Relaxed structures from a DFT study of these cases:
- the reaction Hf* + Htfac(g) → Hf(tfac)* + H* (on O) (tfac = trifluoroacetylacetonate) at a top Hf atom (originally bonded to 6 O) on bare monoclinic HfO2(-111)
- a top Hf atom (originally bonded to 6 O) carrying 1 tfac (the surface has 1 H on its O atoms; tfac = trifluoroacetylacetonate) on bare monoclinic HfO2(-111)

They can include metastable forms and reference structures, such as a clean host or a free molecule. Learned potentials proposed many of the starting structures, and made any amorphous part.

A slab (C5F3H5Hf36O74), relaxed in r2SCAN+rVV10 with the first 36 atoms held:
123
Lattice="11.8704 0 0 -4.9449 11.0328 0 0 0 27.5" pbc="T T F"
O 7.925 3.174 6
O 2.319 6.852 6
O -3.286 10.529 6
O 10.59 0.415 6.448
O 4.985 4.093 6.448
O -0.62 7.771 6.448
O 4.385 0.5 6.553
O -1.22 4.177 6.553
O 5.045 7.855 6.553
O 8.164 0.628 6.949
Hf 9.442 2.306 6.904
O 2.559 4.306 6.949
Hf 3.837 5.984 6.904
O -3.046 7.983 6.949
Hf -1.768 9.662 6.904
O 1.771 1.988 7.136
O 8.036 5.665 7.136
O 2.431 9.343 7.136
Hf 3.791 2.556 7.16
Hf -1.815 6.234 7.16
Hf 4.451 9.911 7.16
Hf 6.25 0.095 7.445
Hf 0.579 0.316 7.425
Hf 0.645 3.773 7.445
Hf 6.844 3.994 7.425
Hf 6.91 7.45 7.445
Hf 1.239 7.671 7.425
O 5.826 2.099 7.943
O 0.221 5.776 7.943
O 6.486 9.454 7.943
O -0.571 2.208 8.154
O 5.695 5.886 8.154
O 0.089 9.564 8.154
O 8.513 3.061 8.492
O 2.908 6.738 8.492
O -2.697 10.416 8.492
O 3.736 2.896 9.123
O -1.872 6.55 9.129
O 4.395 10.265 9.131
O 6.64 0.176 9.499
O 1.026 3.856 9.502
O 7.299 7.534 9.494
O 0.23 0.275 9.735
O 6.488 3.94 9.732
O 0.89 7.619 9.73
Hf 5.499 2.023 10.045
Hf -0.117 5.695 10.029
Hf 6.139 9.389 10.025
O 4.223 0.422 10.2
O -1.389 4.104 10.248
O 4.871 7.792 10.172
Hf -0.294 2.256 10.318
Hf 5.982 5.92 10.268
Hf 0.381 9.593 10.272
Hf 8.524 3.512 10.513
Hf 2.936 7.229 10.496
O -1.573 9.021 10.547
Hf -2.664 10.876 10.467
O 9.649 1.674 10.582
O 4.045 5.359 10.585
Hf 2.782 3.769 10.726
Hf -2.84 7.434 10.727
Hf 8.362 0.095 10.764
O 1.778 1.828 11.04
O 8.028 5.499 11.046
O 2.43 9.202 11.045
O 7.233 1.924 11.281
O 1.617 5.599 11.273
O -3.989 9.285 11.267
O 4.476 2.866 11.617
O -1.072 6.586 11.629
O 5.181 10.244 11.638
O 6.017 6.471 12.258
O 0.381 10.003 12.289
O -0.222 2.683 12.359
O 3.206 7.256 12.611
O -2.372 10.925 12.59
O 8.854 3.56 12.688
O 2.434 3.669 12.827
O -3.178 7.369 12.798
O 8.012 0.002 12.855
Hf 1.502 1.702 13.207
Hf 7.651 5.468 13.301
Hf 1.993 5.677 13.322
Hf -3.594 9.346 13.323
Hf 7.627 1.998 13.45
O 6.431 3.819 13.397
Hf 2.083 9.134 13.351
Hf 4.464 3.223 13.599
Hf -1.135 6.918 13.588
Hf 5.155 10.567 13.601
O 0.28 0.11 13.69
O 5.654 1.463 13.712
O 0.889 7.455 13.685
O 0.076 5.121 13.837
Hf -1.281 3.509 13.946
Hf 5.065 7.151 13.86
O 6.391 8.814 13.865
Hf -0.509 10.829 13.865
O 9.667 1.503 14.073
O 3.848 5.306 14.203
O -1.745 8.949 14.229
O 3.254 1.65 14.32
O -2.359 5.433 14.271
O 3.943 9.024 14.325
O 0.498 2.617 14.826
O 6.564 6.229 14.763
O 1.005 9.978 14.781
O 7.645 2.493 15.501
H 0.436 2.205 15.69
F 5.023 3.474 16.02
O 10.126 3.556 16.054
C 7.33 3.149 16.53
C 9.507 4.212 16.931
C 5.876 2.943 16.969
F 5.579 1.65 17.062
H -1.826 6.23 17.124
C 8.144 3.991 17.255
H -0.553 5.107 17.626
C -1.625 5.293 17.655
F 5.559 3.54 18.115
H 7.716 4.539 18.08
H -1.971 5.419 18.68

A slab (C5F3H5Hf36O74), relaxed in r2SCAN+rVV10 with the first 36 atoms held:
123
Lattice="11.8704 0 0 -4.9449 11.0328 0 0 0 27.5" pbc="T T F"
O 7.925 3.174 6
O 2.319 6.852 6
O -3.286 10.529 6
O 10.59 0.415 6.448
O 4.985 4.093 6.448
O -0.62 7.771 6.448
O 4.385 0.5 6.553
O -1.22 4.177 6.553
O 5.045 7.855 6.553
O 8.164 0.628 6.949
Hf 9.442 2.306 6.904
O 2.559 4.306 6.949
Hf 3.837 5.984 6.904
O -3.046 7.983 6.949
Hf -1.768 9.662 6.904
O 1.771 1.988 7.136
O 8.036 5.665 7.136
O 2.431 9.343 7.136
Hf 3.791 2.556 7.16
Hf -1.815 6.234 7.16
Hf 4.451 9.911 7.16
Hf 6.25 0.095 7.445
Hf 0.579 0.316 7.425
Hf 0.645 3.773 7.445
Hf 6.844 3.994 7.425
Hf 6.91 7.45 7.445
Hf 1.239 7.671 7.425
O 5.826 2.099 7.943
O 0.221 5.776 7.943
O 6.486 9.454 7.943
O -0.571 2.208 8.154
O 5.695 5.886 8.154
O 0.089 9.564 8.154
O 8.513 3.061 8.492
O 2.908 6.738 8.492
O -2.697 10.416 8.492
O 3.738 2.899 9.122
O -1.871 6.553 9.129
O 4.396 10.266 9.131
O 6.641 0.177 9.499
O 1.026 3.857 9.502
O 7.299 7.535 9.494
O 0.229 0.275 9.736
O 6.488 3.94 9.733
O 0.891 7.621 9.73
Hf 5.499 2.023 10.045
Hf -0.117 5.696 10.029
Hf 6.139 9.389 10.025
O 4.222 0.423 10.192
O -1.389 4.104 10.246
O 4.87 7.792 10.168
Hf -0.294 2.257 10.318
Hf 5.982 5.921 10.268
Hf 0.381 9.595 10.271
Hf 8.524 3.513 10.514
Hf 2.937 7.23 10.496
Hf -2.664 10.877 10.467
O 9.649 1.674 10.583
O 4.047 5.358 10.59
O -1.571 9.022 10.551
Hf 2.782 3.77 10.725
Hf -2.84 7.435 10.727
Hf 8.362 0.095 10.764
O 1.777 1.829 11.036
O 8.029 5.502 11.044
O 2.43 9.202 11.047
O 7.233 1.924 11.283
O 1.617 5.601 11.272
O -3.989 9.284 11.267
O 4.471 2.856 11.616
O -1.074 6.584 11.629
O 5.18 10.242 11.639
O 6.023 6.485 12.255
O 0.387 10.023 12.286
O -0.221 2.685 12.36
O 3.209 7.257 12.611
O -2.369 10.928 12.588
O 8.859 3.563 12.685
O 2.435 3.673 12.823
O -3.176 7.37 12.799
O 8.014 0.007 12.856
Hf 1.505 1.704 13.203
Hf 7.653 5.47 13.298
Hf 1.993 5.678 13.32
Hf 2.086 9.137 13.349
Hf -3.593 9.349 13.322
Hf 7.627 2.007 13.448
O 6.426 3.826 13.362
Hf 4.466 3.229 13.596
Hf -1.136 6.92 13.589
Hf 5.156 10.571 13.602
O 0.278 0.112 13.677
O 5.663 1.473 13.74
O 0.888 7.46 13.673
O 0.078 5.128 13.846
Hf 5.067 7.154 13.858
O 6.393 8.817 13.874
Hf -0.507 10.833 13.866
Hf -1.279 3.51 13.952
O 9.661 1.507 14.084
O 3.848 5.306 14.201
O -1.741 8.955 14.224
O 3.256 1.653 14.316
O -2.358 5.43 14.271
O 3.943 9.027 14.324
O 0.507 2.617 14.814
O 6.561 6.221 14.761
O 1.005 9.976 14.779
O 7.669 2.602 15.483
H 0.485 2.279 15.71
F 5.045 3.491 16.01
O 10.19 3.565 16.066
C 7.374 3.265 16.512
C 9.585 4.241 16.94
C 5.927 3.07 16.982
H -0.872 5.814 17.041
F 5.668 1.781 17.194
C 8.21 4.089 17.235
C -1.472 5.217 17.732
F 5.613 3.754 18.078
H 7.794 4.654 18.054
H -0.768 4.667 18.362
H -2.08 5.867 18.357

A slab (C5F3H5Hf36O74), relaxed in r2SCAN+rVV10 with the first 36 atoms held:
123
Lattice="11.8704 0 0 -4.9449 11.0328 0 0 0 27.5" pbc="T T F"
O 7.925 3.174 6
O 2.319 6.852 6
O -3.286 10.529 6
O 10.59 0.415 6.448
O 4.985 4.093 6.448
O -0.62 7.771 6.448
O 4.385 0.5 6.553
O -1.22 4.177 6.553
O 5.045 7.855 6.553
O 8.164 0.628 6.949
Hf 9.442 2.306 6.904
O 2.559 4.306 6.949
Hf 3.837 5.984 6.904
O -3.046 7.983 6.949
Hf -1.768 9.662 6.904
O 1.771 1.988 7.136
O 8.036 5.665 7.136
O 2.431 9.343 7.136
Hf 3.791 2.556 7.16
Hf -1.815 6.234 7.16
Hf 4.451 9.911 7.16
Hf 6.25 0.095 7.445
Hf 0.579 0.316 7.425
Hf 0.645 3.773 7.445
Hf 6.844 3.994 7.425
Hf 6.91 7.45 7.445
Hf 1.239 7.671 7.425
O 5.826 2.099 7.943
O 0.221 5.776 7.943
O 6.486 9.454 7.943
O -0.571 2.208 8.154
O 5.695 5.886 8.154
O 0.089 9.564 8.154
O 8.513 3.061 8.492
O 2.908 6.738 8.492
O -2.697 10.416 8.492
O 3.741 2.902 9.119
O -1.87 6.559 9.131
O 4.394 10.264 9.133
O 6.644 0.174 9.499
O 1.023 3.859 9.502
O 7.301 7.538 9.494
O 0.228 0.274 9.736
O 6.488 3.939 9.735
O 0.893 7.625 9.729
Hf 5.504 2.018 10.038
Hf -0.122 5.703 10.035
Hf 6.139 9.389 10.026
O 4.222 0.423 10.176
O -1.39 4.106 10.247
O 4.869 7.792 10.161
Hf -0.297 2.256 10.319
Hf 5.983 5.923 10.264
Hf 0.381 9.597 10.273
Hf 8.523 3.511 10.514
Hf 2.938 7.229 10.497
Hf -2.663 10.882 10.466
O 9.645 1.672 10.578
O 4.052 5.353 10.596
O -1.566 9.028 10.559
Hf 2.775 3.771 10.712
Hf -2.835 7.441 10.734
Hf 8.362 0.095 10.77
O 1.776 1.832 11.029
O 8.031 5.506 11.039
O 2.429 9.198 11.059
O 7.225 1.919 11.289
O 1.62 5.607 11.269
O -3.985 9.288 11.269
O 4.459 2.828 11.608
O -1.071 6.596 11.637
O 5.177 10.239 11.642
O 6.032 6.51 12.244
O 0.401 10.065 12.285
O -0.226 2.672 12.361
O 3.225 7.245 12.617
O -2.361 10.939 12.588
O 8.857 3.553 12.66
O 2.434 3.678 12.806
O -3.173 7.378 12.808
O 8.019 0.019 12.864
Hf 1.504 1.707 13.201
O 6.408 3.84 13.32
Hf 7.656 5.469 13.272
Hf 1.994 5.676 13.32
Hf -3.586 9.356 13.323
Hf 2.09 9.143 13.351
Hf 7.633 2.023 13.457
Hf 4.462 3.235 13.561
Hf -1.129 6.915 13.611
Hf 5.159 10.579 13.606
O 0.277 0.112 13.652
O 0.895 7.464 13.657
O 5.682 1.503 13.832
O 0.081 5.128 13.814
Hf 5.077 7.167 13.849
O 6.398 8.82 13.885
Hf -0.504 10.836 13.872
Hf -1.283 3.51 13.954
O 9.658 1.51 14.103
O 3.861 5.277 14.218
O -2.364 5.408 14.218
O -1.73 8.976 14.219
O 3.261 1.671 14.318
O 3.946 9.031 14.32
O 6.562 6.212 14.748
O 0.503 2.609 14.796
O 1.008 9.976 14.78
O 7.858 2.882 15.411
H 0.605 2.513 15.743
H 5.544 4.426 16.041
O -1.488 3.737 16.092
H 5.542 2.664 16.414
C 7.444 3.621 16.351
F -0.913 6.504 16.465
C 5.984 3.631 16.661
C 9.681 4.522 16.798
C 8.323 4.479 17.046
C -1.363 5.651 17.435
H 5.779 3.882 17.701
H 7.9 5.182 17.746
F -0.278 5.168 18.046
F -2.041 6.394 18.312
